Relaxed structures from a DFT study of an O vacancy holding one H in amorphous In2O3

They can include metastable forms and reference structures, such as a clean host or a free molecule. Learned potentials proposed many of the starting structures, and made any amorphous part.

A periodic cell (HIn72O107, charge +1), relaxed in r2SCAN:
180
Lattice="13.5484 0 0 0 13.5484 0 0 0 13.5484" pbc="T T T"
O 5.245 4.707 0.102
In 9.632 6.373 0.112
In 0.518 2.657 0.192
In 3.887 11.278 0.322
In 12.882 6.664 0.642
O 11.005 10.862 0.553
O 0.803 11.434 0.712
In 11.183 3.671 0.835
O 1.079 0.79 0.901
O 9.834 8.27 1.035
O 12.854 8.748 1.057
O 3.068 6.326 1.242
O 2.785 9.543 1.175
In 12.459 12.229 1.217
In 4.343 8.068 1.305
O 5.728 11.089 1.322
In 6.803 5.428 1.362
In 9.177 10.366 1.39
O 4.453 2.251 1.534
O 11.191 5.692 1.503
In 2.974 0.667 1.727
In 9.323 0.728 1.672
In 3.752 4.364 1.695
O 8.273 12.476 1.661
O 6.269 7.398 1.835
O 12.976 3.09 1.987
O 8.675 5.197 2.141
O 0.515 6.034 2.175
O 3.179 12.177 2.231
O 10.312 2.538 2.273
O 11.272 13.543 2.347
O 7.787 1.979 2.543
In 1.7 10.785 2.703
O 5.547 4.495 2.91
O 2.255 3.807 3.034
In 12.306 9.278 3.007
O 13.205 11.322 3.047
In 6.705 11.959 3.026
O 8.013 10.131 3.124
In 5.881 2.089 3.221
In 10.134 6.397 3.248
In 1.834 7.195 3.159
O 5.472 0.042 3.348
In 11.969 1.735 3.432
In 0.281 4.437 3.439
O 3.691 8.005 3.379
In 7.109 8.288 3.457
In 8.913 3.458 3.619
O 0.807 8.976 3.645
O 2.707 0.834 3.834
O 10.837 10.528 3.811
O 11.793 7.463 3.895
O 8.762 7.481 4.34
O 5.4 10.918 4.346
In 3.817 12.617 4.304
O 10.28 4.804 4.564
In 2.916 2.76 4.671
O 12.825 3.217 4.739
O 2.694 10.761 4.67
In 12.147 12.081 4.713
O 12.848 0.461 4.833
O 0.912 6.157 4.898
O 10.062 1.996 5.011
O 4.917 2.433 5
O 7.333 3.834 4.956
In 5.764 5.304 4.976
O 5.939 7.488 4.991
In 4.352 9.145 4.993
In 9.182 10.752 4.966
O 7.846 12.45 4.966
O 3.809 4.847 5.552
In 1.121 9.622 5.676
In 12.438 6.89 5.758
In 9.136 0.39 5.96
In 11.218 3.672 6.037
O 0.067 11.345 6.006
O 10.447 12.232 6.04
O 7.906 9.676 6.148
In 6.207 11.521 6.19
O 1.677 2.644 6.295
In 2.514 6.212 6.296
O 2.702 8.315 6.323
In 8.289 7.494 6.37
O 4.631 13.043 6.386
In 0.039 1.302 6.55
O 13.072 8.618 6.639
In 5.453 1.56 6.749
O 7.08 5.78 6.923
O 5.125 9.81 6.862
O 7.506 1.34 6.97
In 7.783 3.705 6.991
O 10.359 7.411 7.017
O 12.218 5.347 7.106
O 12.324 2.657 7.591
O 9.727 3.931 7.643
O 5.913 3.412 7.804
O 1.523 0.233 7.901
O 1.765 5.219 7.935
In 2.688 3.157 8.001
In 0.487 11.849 7.953
O 7.125 11.988 7.977
O 12.606 13.416 8.018
O 9.706 0.508 8.148
In 3.755 8.961 8.13
In 11.525 9.025 8.069
In 3.435 13.008 8.143
O 2.442 10.998 8.205
O 4.034 1.535 8.302
In 7.844 10.055 8.267
O 9.913 10.399 8.338
In 10.877 12.285 8.35
O 4.194 6.878 8.386
O 7.785 7.946 8.405
In 13.422 4.415 8.634
In 10.592 5.924 8.58
In 6.239 6.375 8.8
In 7.752 0.184 8.919
O 12.559 10.692 8.905
In 10.618 2.398 9.013
O 1.096 2.813 9.388
O 11.886 7.478 9.401
In 0.312 0.852 9.719
O 3.527 4.02 9.723
O 11.585 4.353 9.739
In 2.624 6.191 9.704
In 5.432 3.008 9.793
O 1.741 8.346 9.764
O 4.273 9.828 9.913
H 3.933 12.834 9.963
O 6.328 1.124 10.111
O 9.126 6.013 10.108
O 11.935 1.387 10.257
O 8.982 2.586 10.343
In 2.302 10.386 10.292
O 6.359 4.845 10.39
O 0.546 5.627 10.429
O 7.55 9.962 10.355
O 0.871 12.28 10.381
In 8.496 7.954 10.521
O 6.38 7.536 10.644
O 10.782 12.282 10.61
In 13.465 7.685 10.736
O 8.114 12.899 10.855
In 12.588 11.39 10.965
In 2.486 2.931 11.228
In 9.129 11.11 11.244
In 8.363 4.439 11.347
O 10.005 9.161 11.343
In 5.691 9.509 11.361
In 4.878 13.523 11.477
O 1.228 1.317 11.638
O 4.398 2.122 11.582
O 3.477 6.03 11.576
In 12.075 4.808 11.668
In 8.05 1.255 11.77
O 13.025 9.574 11.821
In 11.343 0.764 12.079
In 5.527 6.244 12.073
O 5.331 11.478 12.133
O 2.362 10.824 12.271
O 11.595 6.922 12.471
O 7.406 3.054 12.626
O 10.163 4.54 12.665
O 0.913 7.503 12.741
O 12.709 12.844 12.67
In 1.369 12.987 12.71
O 12.146 2.589 12.845
O 7.689 6.031 12.901
O 5.017 8.22 12.894
O 6.343 0.513 12.99
In 2.01 5.757 12.995
In 11.248 9.029 13.032
O 9.599 0.784 13.146
O 8.239 10.616 13.075
O 13.515 4.843 13.181
O 3.451 13.3 13.193
In 5.544 2.556 13.297
O 2.386 3.647 13.265
In 1.059 9.511 13.384
In 6.912 12.107 13.476

A periodic cell (HIn72O107, charge +1), relaxed in HSE06:
180
Lattice="13.5484 0 0 0 13.5484 0 0 0 13.5484" pbc="T T T"
O 5.244 4.705 0.108
In 0.498 2.675 0.166
In 9.599 6.356 0.177
In 3.869 11.274 0.316
In 12.865 6.643 0.639
O 10.991 10.807 0.62
O 0.766 11.428 0.702
O 1.094 0.825 0.87
In 11.169 3.663 0.874
O 9.785 8.275 1.012
O 12.845 8.716 1.069
O 3.057 6.315 1.196
O 2.763 9.539 1.163
In 12.423 12.205 1.224
In 4.319 8.057 1.297
In 9.119 10.335 1.343
O 5.706 11.109 1.329
In 6.783 5.445 1.383
O 4.446 2.248 1.505
O 11.186 5.675 1.543
In 2.964 0.656 1.702
In 9.311 0.726 1.661
In 3.753 4.378 1.693
O 8.254 12.48 1.668
O 6.245 7.411 1.857
O 12.975 3.082 1.977
O 8.655 5.213 2.161
O 0.512 6.014 2.158
O 3.145 12.17 2.209
O 11.266 0.021 2.304
O 10.291 2.535 2.296
O 7.78 1.966 2.574
In 1.671 10.783 2.686
O 5.536 4.504 2.897
O 2.269 3.802 3.036
In 12.284 9.264 3.011
In 6.718 11.923 3.044
In 1.787 7.208 3.139
O 8.04 10.106 3.124
O 13.186 11.324 3.05
In 5.855 2.028 3.173
In 10.132 6.357 3.299
O 5.475 13.545 3.324
In 11.949 1.724 3.441
In 0.292 4.414 3.416
O 3.636 7.998 3.36
In 7.121 8.272 3.475
O 0.778 8.979 3.646
In 8.892 3.437 3.651
O 2.74 0.817 3.8
O 11.778 7.445 3.917
O 10.904 10.472 3.971
O 5.404 10.886 4.347
In 3.824 12.588 4.271
O 8.744 7.437 4.37
O 10.242 4.776 4.604
O 2.686 10.745 4.635
In 2.926 2.726 4.651
O 12.794 3.233 4.708
In 12.179 12.055 4.769
O 12.822 0.457 4.851
In 5.756 5.314 4.944
O 0.9 6.151 4.872
O 5.89 7.474 4.943
O 10.048 1.991 5.029
O 4.927 2.409 4.955
O 7.334 3.886 4.985
In 4.329 9.118 4.978
In 9.189 10.758 4.994
O 7.839 12.416 4.979
O 3.823 4.848 5.529
In 1.128 9.612 5.666
In 12.453 6.889 5.768
In 9.137 0.383 5.967
O 0.117 11.345 6.035
O 10.446 12.256 6.048
In 11.225 3.67 6.054
In 2.502 6.188 6.241
O 7.932 9.648 6.164
In 6.177 11.485 6.202
O 1.683 2.594 6.262
O 2.686 8.287 6.327
In 8.349 7.493 6.408
O 4.634 13.034 6.359
In 0.021 1.293 6.565
O 13.086 8.613 6.634
In 5.482 1.573 6.708
O 5.063 9.792 6.839
O 7.505 1.302 6.958
In 7.802 3.765 7.001
O 7.112 5.824 6.963
O 12.245 5.35 7.12
O 10.394 7.404 7.06
O 12.32 2.658 7.596
O 9.742 3.939 7.664
O 5.96 3.389 7.797
O 1.507 0.26 7.931
O 1.815 5.171 7.881
In 2.661 3.111 7.984
In 0.5 11.857 7.981
O 7.131 11.958 7.961
O 12.607 13.405 8.031
In 11.572 9.03 8.081
In 3.429 13.043 8.1
O 9.699 0.509 8.162
O 4.043 1.541 8.224
In 3.733 8.947 8.151
O 2.465 11.075 8.234
In 7.904 10.062 8.272
O 9.963 10.399 8.296
O 4.247 6.896 8.427
O 7.839 7.962 8.439
In 10.876 12.299 8.366
In 10.634 5.939 8.615
In 13.461 4.455 8.656
In 6.28 6.418 8.825
In 7.73 0.169 8.89
O 12.597 10.686 8.919
In 10.618 2.399 9.022
O 1.087 2.819 9.384
O 11.946 7.498 9.423
In 0.29 0.861 9.734
O 3.531 3.973 9.702
In 2.714 6.116 9.666
O 1.819 8.45 9.711
In 5.453 3.021 9.775
O 11.643 4.388 9.767
O 4.32 9.857 9.894
H 3.93 12.885 9.95
O 6.331 1.137 10.086
O 9.185 6.029 10.16
O 11.912 1.375 10.271
O 0.687 5.705 10.347
O 7.567 9.978 10.349
In 2.374 10.454 10.299
O 9.015 2.624 10.369
O 6.372 4.861 10.373
O 0.855 12.308 10.421
In 8.528 7.97 10.538
O 10.787 12.239 10.599
O 6.429 7.548 10.68
In 0.045 7.735 10.66
O 8.14 12.93 10.814
In 12.593 11.38 10.971
In 2.487 2.908 11.216
In 9.113 11.136 11.248
In 8.35 4.453 11.36
O 9.989 9.191 11.373
In 5.709 9.524 11.357
In 4.869 13.525 11.472
O 1.207 1.328 11.633
O 4.395 2.118 11.565
O 3.514 6.036 11.562
In 8.047 1.265 11.739
In 11.954 4.85 11.714
O 13.008 9.562 11.825
In 11.34 0.785 12.107
In 5.542 6.268 12.093
O 5.32 11.485 12.138
O 2.349 10.816 12.279
O 11.5 6.895 12.545
O 7.372 3.045 12.579
O 10.111 4.518 12.727
O 0.897 7.51 12.709
O 12.672 12.844 12.687
In 1.34 12.999 12.714
O 12.117 2.599 12.875
In 2.007 5.773 12.938
O 7.669 6.016 12.935
O 5.032 8.238 12.901
O 6.334 0.521 12.963
In 11.24 9.005 13.037
O 9.58 0.793 13.137
O 13.487 4.873 13.113
O 8.206 10.675 13.061
O 2.342 3.669 13.212
O 3.428 13.287 13.178
In 5.527 2.57 13.269
In 1.038 9.511 13.376
In 6.872 12.136 13.504

A periodic cell (HIn72O107, charge -1), relaxed in r2SCAN:
180
Lattice="13.5484 0 0 0 13.5484 0 0 0 13.5484" pbc="T T T"
In 0.483 2.57 0.129
O 5.266 4.714 0.082
In 9.623 6.351 0.115
In 3.869 11.292 0.353
In 12.851 6.659 0.63
O 11.003 10.819 0.65
O 0.756 11.363 0.734
In 11.247 3.674 0.763
O 1.013 0.727 0.968
O 9.804 8.274 1.009
O 12.867 8.733 1.021
O 2.774 9.514 1.117
O 3.073 6.346 1.219
In 12.457 12.243 1.236
In 4.351 8.08 1.31
In 9.099 10.342 1.312
In 6.785 5.503 1.356
O 5.726 11.059 1.351
O 4.45 2.291 1.492
O 11.184 5.678 1.507
In 9.319 0.738 1.598
O 8.241 12.484 1.618
In 2.965 0.674 1.714
In 3.747 4.379 1.655
O 6.291 7.476 1.857
O 13.011 3.086 1.969
O 8.664 5.21 2.099
O 0.546 6.032 2.111
O 10.312 2.558 2.214
O 3.116 12.147 2.228
O 11.235 0.001 2.322
O 7.785 1.987 2.488
In 1.662 10.738 2.675
O 5.533 4.573 2.875
O 2.268 3.855 3.024
In 12.267 9.292 2.955
In 6.724 11.952 3.039
O 5.429 0.022 3.148
In 5.871 2.055 3.13
In 1.833 7.201 3.141
O 8.057 10.141 3.122
O 13.18 11.332 3.074
In 10.11 6.397 3.23
In 11.966 1.734 3.385
In 0.282 4.443 3.393
O 3.668 8.047 3.382
In 7.059 8.362 3.525
In 8.919 3.46 3.567
O 0.768 8.966 3.624
O 2.717 0.857 3.794
O 11.791 7.447 3.839
O 10.905 10.45 4.013
In 3.816 12.598 4.21
O 8.712 7.446 4.31
O 5.436 10.861 4.366
In 2.911 2.775 4.634
O 10.253 4.812 4.559
O 2.681 10.754 4.65
O 12.806 3.232 4.684
O 12.808 0.462 4.829
In 12.172 12.052 4.785
O 4.937 2.518 4.886
O 7.346 3.86 4.911
In 5.745 5.301 4.946
O 0.91 6.159 4.867
O 7.847 12.476 4.905
O 10.052 2.004 4.976
O 5.883 7.491 5.005
In 9.162 10.784 4.992
In 4.316 9.128 5.076
O 3.793 4.856 5.554
In 1.095 9.639 5.649
In 12.442 6.893 5.707
In 9.137 0.39 5.932
In 11.23 3.661 6.001
O 7.895 9.62 6.114
O 0.116 11.382 6.078
O 10.446 12.253 6.073
O 4.687 13.183 6.086
O 1.647 2.618 6.232
In 6.098 11.53 6.25
In 2.508 6.234 6.304
In 8.331 7.479 6.349
O 2.64 8.325 6.321
In 0.055 1.243 6.554
In 5.49 1.649 6.63
O 13.044 8.63 6.593
O 7.523 1.379 6.915
In 7.823 3.744 6.935
O 7.115 5.803 6.889
O 10.387 7.416 6.987
O 4.986 9.843 6.961
O 12.228 5.35 7.06
O 12.338 2.647 7.564
O 9.749 3.949 7.605
O 5.948 3.469 7.728
O 7.432 12.004 7.747
O 1.61 0.231 7.851
In 2.654 3.118 7.944
O 1.744 5.144 7.88
In 3.564 13.06 7.942
In 0.574 11.854 8.046
O 12.659 13.418 8.047
O 9.723 0.541 8.127
In 11.551 9.035 8.055
O 4.081 1.603 8.184
In 7.883 10.037 8.228
O 4.227 6.884 8.319
In 3.492 9.001 8.293
O 9.952 10.394 8.336
O 2.472 11.031 8.326
In 10.893 12.311 8.345
O 7.848 7.929 8.399
In 10.601 5.93 8.53
H 5.056 12.329 8.518
In 13.405 4.396 8.604
In 6.237 6.421 8.747
In 7.719 0.202 8.831
O 12.589 10.696 8.905
In 10.613 2.407 9.001
O 1.108 2.807 9.386
O 11.915 7.484 9.394
O 1.823 8.009 9.412
O 3.526 4.007 9.643
In 2.695 6.092 9.628
In 5.442 3.035 9.709
O 11.555 4.356 9.684
In 0.3 0.906 9.769
O 6.336 1.173 10.045
O 9.193 6.023 10.121
O 4.239 9.764 10.05
O 11.911 1.416 10.274
O 8.954 2.604 10.294
O 6.375 4.856 10.346
O 7.548 9.961 10.307
O 0.449 5.585 10.424
In 3.103 11.457 10.421
O 0.85 12.475 10.401
In 0.094 7.75 10.55
In 8.518 7.951 10.511
O 6.408 7.518 10.635
O 10.826 12.27 10.617
O 8.133 12.903 10.722
In 12.671 11.38 10.941
In 2.5 3.016 11.24
In 9.115 11.13 11.19
In 8.386 4.434 11.331
O 9.993 9.192 11.344
In 4.696 0.046 11.399
In 5.73 9.452 11.409
In 12.051 5.065 11.545
O 4.416 2.239 11.557
O 3.446 5.89 11.559
In 7.994 1.237 11.68
O 1.208 1.44 11.748
O 13.033 9.534 11.76
In 11.275 0.643 12.041
In 5.511 6.191 12.026
O 5.279 11.379 12.191
O 2.324 10.964 12.28
O 11.502 6.956 12.515
O 7.449 3.035 12.617
O 10.208 4.54 12.606
O 0.901 7.492 12.645
O 12.702 12.778 12.674
In 1.347 13.01 12.762
O 6.267 0.503 12.873
O 7.695 6.026 12.879
O 5.027 8.118 12.894
O 12.076 2.312 13.002
In 1.966 5.762 13.002
In 11.26 9.049 13.014
O 8.186 10.656 13.011
O 9.494 0.639 13.065
O 13.373 4.799 13.153
In 5.575 2.569 13.27
O 2.332 3.681 13.303
In 1.085 9.517 13.278
O 3.431 13.361 13.309
In 6.841 12.134 13.472

A periodic cell (HIn72O107, charge -1), relaxed in HSE06:
180
Lattice="13.5484 0 0 0 13.5484 0 0 0 13.5484" pbc="T T T"
In 0.485 2.586 0.12
O 5.274 4.713 0.082
In 9.627 6.35 0.127
In 3.859 11.287 0.356
In 12.85 6.657 0.642
O 10.993 10.795 0.674
O 0.735 11.356 0.739
In 11.24 3.674 0.775
O 1.041 0.756 0.934
O 9.772 8.284 0.961
O 12.851 8.719 1.042
O 2.771 9.517 1.1
O 3.052 6.321 1.196
In 12.434 12.218 1.239
In 4.322 8.051 1.301
In 9.078 10.335 1.285
In 6.784 5.525 1.358
O 5.715 11.086 1.368
O 4.465 2.289 1.474
O 11.175 5.679 1.517
In 9.312 0.742 1.586
O 8.232 12.496 1.621
In 2.966 0.662 1.696
In 3.76 4.385 1.658
O 6.268 7.487 1.866
O 13.002 3.075 1.959
O 8.648 5.217 2.123
O 0.517 6.038 2.148
O 10.294 2.563 2.212
O 3.093 12.14 2.222
O 11.241 0.031 2.273
O 7.78 1.975 2.517
In 1.642 10.737 2.668
O 5.522 4.616 2.861
O 2.282 3.845 3.027
In 12.257 9.281 2.977
In 5.858 1.991 3.106
O 8.08 10.121 3.112
O 13.167 11.334 3.08
In 6.744 11.925 3.054
O 5.44 13.528 3.144
In 1.796 7.204 3.162
In 10.108 6.363 3.261
In 11.939 1.731 3.392
In 0.293 4.413 3.375
O 3.625 8.037 3.365
In 7.081 8.345 3.522
In 8.898 3.453 3.578
O 0.752 8.972 3.634
O 2.755 0.85 3.765
O 11.766 7.442 3.871
O 10.94 10.427 4.085
In 3.823 12.575 4.188
O 8.704 7.415 4.33
O 5.449 10.84 4.373
In 2.924 2.751 4.623
O 10.233 4.784 4.572
O 2.679 10.739 4.625
O 12.781 3.243 4.66
O 12.797 0.461 4.836
In 12.201 12.038 4.824
O 4.948 2.498 4.854
O 7.344 3.915 4.926
In 5.734 5.324 4.911
O 0.905 6.155 4.877
O 7.865 12.455 4.906
O 10.049 1.994 4.971
O 5.856 7.494 4.961
In 9.176 10.788 5
In 4.302 9.112 5.055
O 3.806 4.869 5.548
In 12.453 6.894 5.723
In 1.105 9.632 5.651
In 9.143 0.387 5.928
In 11.231 3.659 6.007
O 7.938 9.609 6.13
O 0.151 11.374 6.101
O 10.454 12.269 6.072
O 4.679 13.169 6.063
O 1.657 2.595 6.212
In 2.496 6.215 6.291
O 2.634 8.303 6.32
In 6.065 11.511 6.261
In 8.369 7.488 6.374
In 0.047 1.24 6.558
In 5.507 1.656 6.606
O 13.048 8.632 6.589
O 7.518 1.345 6.892
In 7.826 3.796 6.934
O 7.134 5.843 6.926
O 4.939 9.836 6.935
O 10.4 7.412 7.024
O 12.234 5.351 7.068
O 12.334 2.648 7.558
O 9.75 3.946 7.606
O 5.981 3.447 7.724
O 1.601 0.23 7.844
O 7.38 11.981 7.76
In 2.631 3.095 7.941
O 1.758 5.133 7.878
In 3.548 13.078 7.909
O 12.662 13.414 8.046
O 9.713 0.54 8.127
O 4.076 1.61 8.12
In 11.579 9.045 8.064
In 0.582 11.857 8.072
In 7.93 10.052 8.234
In 3.491 9 8.3
O 9.988 10.41 8.311
O 4.257 6.903 8.363
O 7.866 7.957 8.418
O 2.475 11.044 8.371
In 10.898 12.33 8.362
H 5.019 12.344 8.508
In 13.408 4.404 8.615
In 10.622 5.941 8.558
In 7.704 0.194 8.804
In 6.26 6.458 8.769
O 12.607 10.697 8.916
In 10.603 2.414 9.004
O 1.089 2.798 9.368
O 11.939 7.503 9.402
O 1.833 7.989 9.412
O 3.517 3.972 9.637
In 2.716 6.084 9.616
In 5.453 3.051 9.695
O 11.569 4.365 9.697
In 0.276 0.909 9.773
O 6.349 1.197 10.017
O 9.205 6.038 10.135
O 4.251 9.756 10.051
O 11.885 1.396 10.268
O 8.976 2.633 10.312
O 6.375 4.868 10.342
O 7.557 9.971 10.307
O 0.447 5.586 10.424
In 3.146 11.455 10.435
O 0.815 12.497 10.405
In 8.537 7.969 10.514
In 0.115 7.746 10.555
O 10.828 12.246 10.618
O 6.445 7.52 10.668
O 8.159 12.929 10.687
In 12.667 11.382 10.947
In 2.505 2.991 11.231
In 9.104 11.149 11.194
In 8.393 4.444 11.342
In 4.687 0.055 11.394
O 9.979 9.21 11.366
In 5.732 9.437 11.412
O 4.421 2.234 11.547
O 3.454 5.891 11.541
In 12.055 5.064 11.565
In 7.998 1.243 11.653
O 1.207 1.438 11.728
O 13.025 9.542 11.771
In 5.514 6.187 12.027
In 11.293 0.675 12.063
O 5.27 11.332 12.222
O 2.297 10.984 12.27
O 11.507 6.953 12.532
O 7.435 3.026 12.587
O 10.216 4.55 12.622
O 0.911 7.507 12.643
O 12.689 12.79 12.69
O 6.266 0.496 12.843
In 1.341 13.016 12.755
O 7.705 6.005 12.903
O 5.03 8.096 12.899
O 12.092 2.372 12.97
In 1.969 5.766 12.97
In 11.258 9.04 13.018
O 8.182 10.713 13.009
O 9.504 0.687 13.056
In 5.574 2.577 13.249
O 13.392 4.833 13.157
O 2.316 3.684 13.261
In 1.078 9.527 13.273
O 3.428 13.346 13.312
In 6.808 12.144 13.491

A periodic cell (HIn72O107, charge +1), relaxed in r2SCAN:
180
Lattice="13.5484 0 0 0 13.5484 0 0 0 13.5484" pbc="T T T"
In 0.494 2.689 0.134
O 5.237 4.687 0.109
In 9.607 6.377 0.12
In 3.849 11.258 0.306
O 10.919 10.869 0.481
In 12.858 6.642 0.606
O 0.794 11.447 0.6
O 1.059 0.844 0.92
In 11.133 3.658 0.855
O 9.806 8.282 1.002
O 12.831 8.742 1.033
O 3.079 6.337 1.242
In 12.41 12.198 1.17
In 4.359 8.07 1.35
O 2.741 9.499 1.256
In 9.08 10.322 1.304
O 5.692 11.079 1.31
In 6.791 5.394 1.387
O 4.435 2.224 1.51
O 11.177 5.685 1.504
O 8.226 12.449 1.621
In 2.958 0.648 1.721
In 9.314 0.688 1.676
In 3.739 4.35 1.68
O 6.281 7.374 1.874
O 12.956 3.097 1.955
O 0.529 6.013 2.1
O 8.669 5.151 2.158
O 3.163 12.169 2.226
O 10.303 2.499 2.287
O 11.254 13.498 2.376
O 7.792 1.921 2.591
In 1.684 10.79 2.694
O 5.527 4.467 2.921
O 2.257 3.819 3.045
In 12.278 9.259 2.989
O 13.189 11.312 2.978
In 6.676 11.926 3.035
In 1.819 7.213 3.081
O 8.004 10.116 3.109
In 5.861 2.055 3.186
O 5.442 0.011 3.348
In 10.12 6.362 3.252
In 11.987 1.72 3.416
In 0.272 4.44 3.401
O 3.688 7.96 3.417
In 7.104 8.276 3.498
In 8.913 3.423 3.643
O 0.777 8.968 3.614
O 2.683 0.81 3.829
O 11.781 7.441 3.873
O 10.859 10.502 3.859
O 8.775 7.473 4.343
In 3.793 12.616 4.349
O 5.386 10.898 4.383
O 10.277 4.793 4.587
In 2.909 2.726 4.655
O 12.832 3.213 4.714
O 2.675 10.751 4.666
In 12.141 12.091 4.666
O 12.878 0.456 4.819
O 0.86 6.151 4.818
O 10.073 1.997 5.022
O 4.917 2.421 4.969
O 7.345 3.85 4.97
In 5.751 5.276 4.997
O 5.924 7.465 5.013
In 4.349 9.117 5.024
In 9.17 10.757 4.96
O 7.819 12.43 4.975
O 3.807 4.793 5.62
In 1.103 9.596 5.631
In 12.389 6.888 5.751
In 9.129 0.387 5.941
In 11.245 3.663 6.038
O 0.051 11.323 5.968
O 10.451 12.255 6.012
O 7.914 9.643 6.141
In 2.449 6.183 6.184
In 6.138 11.531 6.241
O 1.686 2.609 6.291
O 2.666 8.269 6.28
In 8.345 7.478 6.377
In 0.056 1.304 6.546
O 4.612 13.073 6.465
O 13.111 8.582 6.642
In 5.468 1.572 6.727
O 7.122 5.807 6.944
O 5.043 9.809 6.919
O 7.52 1.333 6.961
In 7.823 3.731 6.995
O 10.416 7.411 7.015
O 12.249 5.343 7.108
O 12.349 2.66 7.59
O 9.762 3.942 7.657
O 5.949 3.449 7.755
In 2.733 3.249 7.942
O 1.789 5.248 7.884
In 0.585 11.862 7.873
O 1.631 0.188 8.028
O 7.132 11.957 7.998
O 12.686 13.42 7.979
O 9.737 0.512 8.137
In 3.597 8.937 8.127
In 11.615 9.055 8.074
In 7.942 10.056 8.239
O 4.079 1.683 8.307
O 10.006 10.41 8.261
O 2.44 10.893 8.282
In 10.94 12.312 8.318
O 7.876 7.946 8.424
O 4.263 6.951 8.453
In 3.606 13.129 8.482
In 13.47 4.44 8.637
In 10.638 5.932 8.588
In 6.288 6.436 8.817
In 7.773 0.18 8.893
O 12.669 10.74 8.911
In 10.651 2.398 9.005
O 1.151 2.834 9.353
O 11.95 7.5 9.403
H 4.879 10.706 9.534
In 0.369 0.874 9.723
In 5.438 3.045 9.74
O 3.547 4.099 9.707
O 11.641 4.364 9.739
In 2.71 6.172 9.693
O 1.903 8.385 9.731
O 4.47 9.907 9.903
O 6.404 1.205 10.065
O 9.2 6.012 10.147
O 11.968 1.351 10.226
O 7.603 9.984 10.315
In 2.285 10.458 10.333
O 9.085 2.594 10.409
O 6.388 4.878 10.372
O 0.664 5.669 10.375
In 8.573 7.964 10.509
O 0.944 12.307 10.603
O 10.789 12.274 10.57
O 6.461 7.57 10.705
In 0.022 7.694 10.687
O 8.121 12.912 10.839
In 12.598 11.415 10.982
In 2.487 2.994 11.196
O 10.034 9.21 11.331
In 9.13 11.144 11.262
In 4.784 13.483 11.309
In 8.357 4.433 11.353
O 4.368 2.13 11.503
O 3.518 6.078 11.6
In 5.892 9.51 11.552
In 8.002 1.266 11.746
O 1.156 1.452 11.683
In 11.992 4.774 11.694
O 13.06 9.57 11.784
In 11.275 0.809 12.043
In 5.561 6.242 12.093
O 5.322 11.471 12.101
O 2.562 10.483 12.295
O 11.528 6.902 12.484
O 7.362 3.055 12.61
O 10.108 4.528 12.7
O 0.887 7.482 12.717
O 12.629 12.902 12.683
In 1.297 13.095 12.728
O 12.084 2.623 12.824
O 6.245 0.512 12.892
O 7.667 6.008 12.935
In 2.029 5.774 12.987
O 5.075 8.209 12.954
In 11.267 9.02 13.006
O 8.076 10.567 13.011
O 9.549 0.767 13.143
O 13.515 4.843 13.112
O 3.384 13.254 13.137
In 5.48 2.538 13.236
O 2.4 3.676 13.265
In 1.071 9.475 13.389
In 6.843 12.16 13.469
